Relaxed crystal structures

TlCaHfF7 (Cmcm), relaxed in HSE06:
{"group": "Cmcm", "cell": {"a": 6.917, "b": 11.255, "c": 8.559}, "sites": [["Tl", "4a", 0, 0, 0], ["Ca", "4c", 0, 0.3107, 0.25], ["Hf", "4c", 0, 0.6936, 0.25], ["F", "4c", 0, 0.5128, 0.25], ["F", "8f", 0, 0.299, 0.515], ["F", "8g", 0.1743, 0.8463, 0.25], ["F", "8g", 0.2088, 0.144, 0.25]]}

SrHfF6 (Fm-3m), relaxed in HSE06:
{"group": "Fm-3m", "cell": {"a": 8.857}, "sites": [["Hf", "4a", 0, 0, 0], ["Sr", "4b", 0.5, 0.5, 0.5], ["F", "24e", 0.2263, 0, 0]]}

SrHfF6 (Cmme), relaxed in HSE06:
{"group": "Cmme", "cell": {"a": 7.547, "b": 10.914, "c": 5.368}, "sites": [["Hf", "4a", 0.25, 0, 0], ["Sr", "4g", 0, 0.25, 0.457], ["F", "8m", 0, 0.0772, 0.1501], ["F", "16o", 0.3108, 0.1269, 0.2604]]}

PbHfF6 (Fm-3m), relaxed in HSE06:
{"group": "Fm-3m", "cell": {"a": 8.953}, "sites": [["Hf", "4a", 0, 0, 0], ["Pb", "4b", 0.5, 0.5, 0.5], ["F", "24e", 0.224, 0, 0]]}

BaHfF6 (Fm-3m), relaxed in HSE06:
{"group": "Fm-3m", "cell": {"a": 9.212}, "sites": [["Hf", "4a", 0, 0, 0], ["Ba", "4b", 0.5, 0.5, 0.5], ["F", "24e", 0.2177, 0, 0]]}

BaHfF6 (P-31c), relaxed in HSE06:
{"group": "P-31c", "cell": {"a": 6.323, "c": 11.011}, "sites": [["Hf", "2b", 0, 0, 0], ["Ba", "2c", "1/3", "2/3", 0.25], ["F", "12i", 0.1068, 0.2954, 0.1052]]}

CaHfF6 (Cmcm), relaxed in HSE06:
{"group": "Cmcm", "cell": {"a": 6.441, "b": 12.525, "c": 8.521}, "sites": [["Hf", "4c", 0, 0.1365, 0.25], ["Ca", "4c", 0, 0.8587, 0.25], ["F", "8g", 0.1973, 0.0128, 0.25], ["F", "8g", 0.2326, 0.243, 0.25], ["F", "8f", 0, 0.1423, 0.4852]]}
